Relaxed crystal structures

ScW4B (P4/nmm), relaxed in r2SCAN:
{"group": "P4/nmm", "origin": 2, "cell": {"a": 3.145, "c": 18.818}, "sites": [["Sc", "2c", 0.25, 0.25, 0.2218], ["W", "2c", 0.25, 0.25, 0.044], ["W", "2c", 0.25, 0.25, 0.4637], ["W", "2c", 0.25, 0.25, 0.6409], ["W", "2c", 0.25, 0.25, 0.8759], ["B", "2c", 0.25, 0.25, 0.3461]]}

ScW4B (Cmcm), relaxed in r2SCAN:
{"group": "Cmcm", "cell": {"a": 3.228, "b": 34.777, "c": 3.161}, "sites": [["Sc", "4c", 0, 0.0419, 0.25], ["W", "4c", 0, 0.4068, 0.25], ["W", "4c", 0, 0.1361, 0.25], ["W", "4c", 0, 0.3176, 0.25], ["W", "4c", 0, 0.2272, 0.25], ["B", "4c", 0, 0.4881, 0.25]]}

ScW4B (Cmcm), relaxed in r2SCAN:
{"group": "Cmcm", "cell": {"a": 3.165, "b": 35.554, "c": 3.162}, "sites": [["W", "4c", 0, 0.0337, 0.25], ["Sc", "4c", 0, 0.4109, 0.25], ["W", "4c", 0, 0.1404, 0.25], ["W", "4c", 0, 0.3175, 0.25], ["W", "4c", 0, 0.2281, 0.25], ["B", "4c", 0, 0.4848, 0.25]]}

ScW7 (Im-3m), relaxed in r2SCAN:
{"group": "Im-3m", "cell": {"a": 6.372}, "sites": [["Sc", "2a", 0, 0, 0], ["W", "6b", 0, 0.5, 0.5], ["W", "8c", 0.25, 0.25, 0.25]]}

ScW7 (P4/mmm), relaxed in r2SCAN:
{"group": "P4/mmm", "cell": {"a": 3.177, "c": 13.057}, "sites": [["Sc", "1a", 0, 0, 0], ["W", "2h", 0.5, 0.5, 0.1432], ["W", "2g", 0, 0, 0.2563], ["W", "2h", 0.5, 0.5, 0.38], ["W", "1b", 0, 0, 0.5]]}

ScW4B (Pmmn), relaxed in r2SCAN:
{"group": "Pmmn", "origin": 2, "cell": {"a": 3.204, "b": 3.147, "c": 109.886}, "sites": [["Sc", "2a", 0.25, 0.25, 0.0131], ["Sc", "2b", 0.25, 0.75, 0.0398], ["Sc", "2b", 0.25, 0.75, -0.0666], ["Sc", "2a", 0.25, 0.25, -0.0932], ["Sc", "2a", 0.25, 0.25, 0.1195], ["Sc", "2b", 0.25, 0.75, 0.146], ["B", "2a", 0.25, 0.25, -0.0234], ["B", "2b", 0.25, 0.75, -0.0295], ["B", "2b", 0.25, 0.75, 0.0769], ["B", "2a", 0.25, 0.25, 0.0829], ["B", "2a", 0.25, 0.25, -0.1294], ["B", "2b", 0.25, 0.75, -0.1364], ["W", "2b", 0.25, 0.75, -0.1623], ["W", "2b", 0.25, 0.75, 0.1759], ["W", "2b", 0.25, 0.75, -0.1906], ["W", "2b", 0.25, 0.75, 0.2049], ["W", "2b", 0.25, 0.75, -0.2193], ["W", "2b", 0.25, 0.75, 0.2337], ["W", "2b", 0.25, 0.75, -0.2481], ["W", "2b", 0.25, 0.75, 0.2625], ["W", "2b", 0.25, 0.75, -0.2769], ["W", "2b", 0.25, 0.75, 0.2913], ["W", "2b", 0.25, 0.75, -0.3056], ["W", "2b", 0.25, 0.75, 0.3201], ["W", "2b", 0.25, 0.75, -0.3344], ["W", "2b", 0.25, 0.75, 0.3489], ["W", "2b", 0.25, 0.75, -0.3632], ["W", "2b", 0.25, 0.75, 0.3776], ["W", "2b", 0.25, 0.75, -0.392], ["W", "2b", 0.25, 0.75, 0.4064], ["W", "2b", 0.25, 0.75, -0.4208], ["W", "2b", 0.25, 0.75, 0.4352], ["W", "2b", 0.25, 0.75, -0.4496], ["W", "2b", 0.25, 0.75, 0.464], ["W", "2b", 0.25, 0.75, -0.4784], ["W", "2b", 0.25, 0.75, 0.4928]]}

ScW4B (Pmmn), relaxed in r2SCAN:
{"group": "Pmmn", "origin": 2, "cell": {"a": 3.215, "b": 3.157, "c": 107.912}, "sites": [["Sc", "2a", 0.25, 0.25, 0.0112], ["Sc", "2a", 0.25, 0.25, -0.0338], ["Sc", "2a", 0.25, 0.25, 0.0559], ["Sc", "2a", 0.25, 0.25, -0.0799], ["Sc", "2b", 0.25, 0.75, -0.106], ["Sc", "2a", 0.25, 0.25, -0.1316], ["B", "2a", 0.25, 0.25, 0.0896], ["B", "2b", 0.25, 0.75, 0.0974], ["B", "2b", 0.25, 0.75, 0.1145], ["B", "2a", 0.25, 0.25, 0.1229], ["B", "2a", 0.25, 0.25, 0.1399], ["B", "2b", 0.25, 0.75, 0.1488], ["W", "2b", 0.25, 0.75, -0.1558], ["W", "2b", 0.25, 0.75, 0.1713], ["W", "2b", 0.25, 0.75, -0.1855], ["W", "2b", 0.25, 0.75, 0.2002], ["W", "2b", 0.25, 0.75, -0.2148], ["W", "2b", 0.25, 0.75, 0.2295], ["W", "2b", 0.25, 0.75, -0.2441], ["W", "2b", 0.25, 0.75, 0.2587], ["W", "2b", 0.25, 0.75, -0.2733], ["W", "2b", 0.25, 0.75, 0.288], ["W", "2b", 0.25, 0.75, -0.3026], ["W", "2b", 0.25, 0.75, 0.3172], ["W", "2b", 0.25, 0.75, -0.3318], ["W", "2b", 0.25, 0.75, 0.3465], ["W", "2b", 0.25, 0.75, -0.3611], ["W", "2b", 0.25, 0.75, 0.3757], ["W", "2b", 0.25, 0.75, -0.3903], ["W", "2b", 0.25, 0.75, 0.4049], ["W", "2b", 0.25, 0.75, -0.4196], ["W", "2b", 0.25, 0.75, 0.4342], ["W", "2b", 0.25, 0.75, -0.4488], ["W", "2b", 0.25, 0.75, 0.4634], ["W", "2b", 0.25, 0.75, -0.4781], ["W", "2b", 0.25, 0.75, 0.4927]]}

ScW4B (Cmcm), relaxed in r2SCAN:
{"group": "Cmcm", "cell": {"a": 3.193, "b": 109.683, "c": 3.15}, "sites": [["Sc", "4c", 0, 0.0134, 0.25], ["Sc", "4c", 0, 0.059, 0.25], ["Sc", "4c", 0, 0.4621, 0.25], ["W", "4c", 0, 0.5988, 0.25], ["W", "4c", 0, 0.6273, 0.25], ["W", "4c", 0, 0.6562, 0.25], ["W", "4c", 0, 0.685, 0.25], ["W", "4c", 0, 0.7139, 0.25], ["W", "4c", 0, 0.7428, 0.25], ["W", "4c", 0, 0.7716, 0.25], ["W", "4c", 0, 0.8005, 0.25], ["W", "4c", 0, 0.8294, 0.25], ["W", "4c", 0, 0.8583, 0.25], ["W", "4c", 0, 0.8872, 0.25], ["W", "4c", 0, 0.9167, 0.25], ["B", "4c", 0, 0.4318, 0.25], ["B", "4c", 0, 0.4968, 0.25], ["B", "4c", 0, 0.5763, 0.25]]}
